Relaxed surfaces of In3GaN4 (Cm)

Miller indices refer to the conventional cell with roughly a = 12.8 Å, b = 3.5 Å, c = 6.1 Å, beta = 118.0°. A slab's termination, or an adsorbate's site, needn't be the most stable one. Unless it was free, the lattice is the bulk crystal's, which may come from another functional.

A (010) slab (10 Ga, 30 In and 40 N atoms), relaxed in r2SCAN with the first 48 atoms held:
80
Lattice="-11.9849 0 0 5.9406 -11.2032 0 0 0 21.2391" pbc="T T F"
N -8.133 -6.324 5.74
N -2.141 -6.324 5.74
N -6.067 -3.535 5.924
N -0.075 -3.535 5.924
N -7.968 -0.952 5.894
N -1.975 -0.952 5.894
In -0.202 -11.175 6.036
In 5.79 -11.175 6.036
In -6.206 -5.589 6.015
In -0.214 -5.589 6.015
N -5.994 -9.122 6.085
N -0.001 -9.122 6.085
In -1.931 -8.336 6.094
In 4.061 -8.336 6.094
Ga -7.705 -2.737 6.31
Ga -1.712 -2.737 6.31
N -3.191 -9.154 7.624
N 2.801 -9.154 7.624
Ga -5.042 -8.483 7.648
Ga 0.95 -8.483 7.648
N -5.038 -6.495 7.589
N 0.954 -6.495 7.589
In -3.047 -5.659 7.564
In 2.946 -5.659 7.564
In -4.937 -2.894 7.612
In 1.055 -2.894 7.612
N -10.976 -0.772 7.619
N -4.984 -0.772 7.619
In -8.977 -0.116 7.583
In -2.985 -0.116 7.583
N -8.843 -3.481 7.706
N -2.85 -3.481 7.706
N -5.924 -9.04 9.37
N 0.069 -9.04 9.37
In -2.064 -8.496 9.37
In 3.928 -8.496 9.37
N -8.078 -6.358 9.37
N -2.085 -6.358 9.37
In -6.037 -5.725 9.37
In -0.045 -5.725 9.37
N -6.064 -3.549 9.37
N -0.071 -3.549 9.37
Ga -7.915 -2.861 9.37
Ga -1.923 -2.861 9.37
N -7.966 -0.874 9.37
N -1.973 -0.874 9.37
In -11.963 -0.03 9.37
In -5.97 -0.03 9.37
N -8.842 -3.48 11.033
N -2.849 -3.482 11.032
N -3.191 -9.154 11.116
N 2.801 -9.154 11.115
Ga -5.042 -8.483 11.092
Ga 0.951 -8.483 11.091
In -4.937 -2.893 11.127
In 1.055 -2.895 11.128
N -10.975 -0.774 11.119
N -4.983 -0.772 11.12
N -5.039 -6.495 11.151
N 0.953 -6.495 11.151
In -3.047 -5.66 11.175
In 2.946 -5.659 11.175
In -8.977 -0.116 11.156
In -2.984 -0.115 11.157
Ga -7.704 -2.736 12.429
Ga -1.711 -2.738 12.429
In -1.929 -8.336 12.646
In 4.062 -8.336 12.646
In -0.201 -11.175 12.703
In 5.791 -11.176 12.701
N -5.995 -9.123 12.654
N 0.001 -9.121 12.656
In -6.207 -5.588 12.725
In -0.215 -5.587 12.725
N -6.067 -3.534 12.815
N -0.073 -3.533 12.818
N -7.968 -0.951 12.846
N -1.974 -0.953 12.843
N -8.133 -6.323 13
N -2.141 -6.324 12.999

A (010) slab (10 Ga, 30 In and 40 N atoms), relaxed in HSE06+D4 with the first 48 atoms held:
80
Lattice="-11.9849 0 0 5.9406 -11.2032 0 0 0 21.2391" pbc="T T F"
N -8.133 -6.324 5.74
N -2.141 -6.324 5.74
N -6.067 -3.535 5.924
N -0.075 -3.535 5.924
N -7.968 -0.952 5.894
N -1.975 -0.952 5.894
In -0.202 -11.175 6.036
In 5.79 -11.175 6.036
In -6.206 -5.589 6.015
In -0.214 -5.589 6.015
N -5.994 -9.122 6.085
N -0.001 -9.122 6.085
In -1.931 -8.336 6.094
In 4.061 -8.336 6.094
Ga -7.705 -2.737 6.31
Ga -1.712 -2.737 6.31
N -3.191 -9.154 7.624
N 2.801 -9.154 7.624
Ga -5.042 -8.483 7.648
Ga 0.95 -8.483 7.648
N -5.038 -6.495 7.589
N 0.954 -6.495 7.589
In -3.047 -5.659 7.564
In 2.946 -5.659 7.564
In -4.937 -2.894 7.612
In 1.055 -2.894 7.612
N -10.976 -0.772 7.619
N -4.984 -0.772 7.619
In -8.977 -0.116 7.583
In -2.985 -0.116 7.583
N -8.843 -3.481 7.706
N -2.85 -3.481 7.706
N -5.924 -9.04 9.37
N 0.069 -9.04 9.37
In -2.064 -8.496 9.37
In 3.928 -8.496 9.37
N -8.078 -6.358 9.37
N -2.085 -6.358 9.37
In -6.037 -5.725 9.37
In -0.045 -5.725 9.37
N -6.064 -3.549 9.37
N -0.071 -3.549 9.37
Ga -7.915 -2.861 9.37
Ga -1.923 -2.861 9.37
N -7.966 -0.874 9.37
N -1.973 -0.874 9.37
In -11.963 -0.03 9.37
In -5.97 -0.03 9.37
N -8.857 -3.484 11.012
N -2.864 -3.484 11.012
N -3.186 -9.157 11.094
N 2.806 -9.157 11.094
Ga -5.032 -8.477 11.07
Ga 0.96 -8.477 11.07
N -5.032 -6.489 11.126
N 0.961 -6.489 11.126
In -3.055 -5.65 11.144
In 2.937 -5.65 11.144
In -4.932 -2.883 11.096
In 1.061 -2.883 11.096
N -10.969 -0.772 11.094
N -4.976 -0.772 11.094
In -8.984 -0.109 11.125
In -2.992 -0.109 11.125
Ga -7.705 -2.73 12.384
Ga -1.713 -2.73 12.384
In -0.208 -11.169 12.643
In 5.785 -11.169 12.643
N -6 -9.13 12.614
N -0.007 -9.13 12.614
In -1.916 -8.331 12.589
In 4.076 -8.331 12.589
In -6.214 -5.577 12.662
In -0.222 -5.577 12.662
N -6.072 -3.537 12.755
N -0.079 -3.537 12.755
N -7.958 -0.943 12.788
N -1.966 -0.943 12.788
N -8.118 -6.331 12.935
N -2.125 -6.331 12.935

A (010) slab with CO added as an adsorbate (1 C, 10 Ga, 30 In, 40 N and 1 O atoms), relaxed in HSE06+D4 with the first 48 atoms held:
82
Lattice="-11.9849 0 0 5.9406 -11.2032 0 0 0 21.2391" pbc="T T F"
N -8.133 -6.324 5.74
N -2.141 -6.324 5.74
N -6.067 -3.535 5.924
N -0.075 -3.535 5.924
N -7.968 -0.952 5.894
N -1.975 -0.952 5.894
In -0.202 -11.175 6.036
In 5.79 -11.175 6.036
In -6.206 -5.589 6.015
In -0.214 -5.589 6.015
N -5.994 -9.122 6.085
N -0.001 -9.122 6.085
In -1.931 -8.336 6.094
In 4.061 -8.336 6.094
Ga -7.705 -2.737 6.31
Ga -1.712 -2.737 6.31
N -3.191 -9.154 7.624
N 2.801 -9.154 7.624
Ga -5.042 -8.483 7.648
Ga 0.95 -8.483 7.648
N -5.038 -6.495 7.589
N 0.954 -6.495 7.589
In -3.047 -5.659 7.564
In 2.946 -5.659 7.564
In -4.937 -2.894 7.612
In 1.055 -2.894 7.612
N -10.976 -0.772 7.619
N -4.984 -0.772 7.619
In -8.977 -0.116 7.583
In -2.985 -0.116 7.583
N -8.843 -3.481 7.706
N -2.85 -3.481 7.706
N -5.924 -9.04 9.37
N 0.069 -9.04 9.37
In -2.064 -8.496 9.37
In 3.928 -8.496 9.37
N -8.078 -6.358 9.37
N -2.085 -6.358 9.37
In -6.037 -5.725 9.37
In -0.045 -5.725 9.37
N -6.064 -3.549 9.37
N -0.071 -3.549 9.37
Ga -7.915 -2.861 9.37
Ga -1.923 -2.861 9.37
N -7.966 -0.874 9.37
N -1.973 -0.874 9.37
In -11.963 -0.03 9.37
In -5.97 -0.03 9.37
Ga -4.94 -8.394 10.934
N -3.188 -9.166 11.02
N -8.859 -3.514 11.01
N -2.88 -3.485 10.992
N 2.801 -9.191 11.111
Ga 0.893 -8.482 11.1
N -4.999 -6.452 11.082
N 0.963 -6.495 11.139
In -3.022 -5.643 11.141
In -4.945 -2.875 11.097
In 1.062 -2.891 11.08
N -11.021 -0.772 11.132
N -4.969 -0.761 11.107
In -9.024 -0.119 11.121
In -2.96 -0.149 11.149
In 2.942 -5.675 11.158
Ga -7.703 -2.752 12.371
Ga -1.75 -2.779 12.376
In -0.243 -11.152 12.636
N -0.145 -9.11 12.6
N -5.86 -8.957 12.606
In 4.056 -8.406 12.582
In -2.13 -8.39 12.731
In -6.174 -5.608 12.657
In -0.245 -5.609 12.677
N -6.078 -3.572 12.744
N -0.091 -3.545 12.749
N -7.965 -0.974 12.75
N -1.971 -0.996 12.812
N -8.052 -6.415 12.913
N -2.149 -6.334 12.938
In -0.016 -0.373 13.018
C -5.097 -9.652 13.449
O -3.947 -9.391 13.833
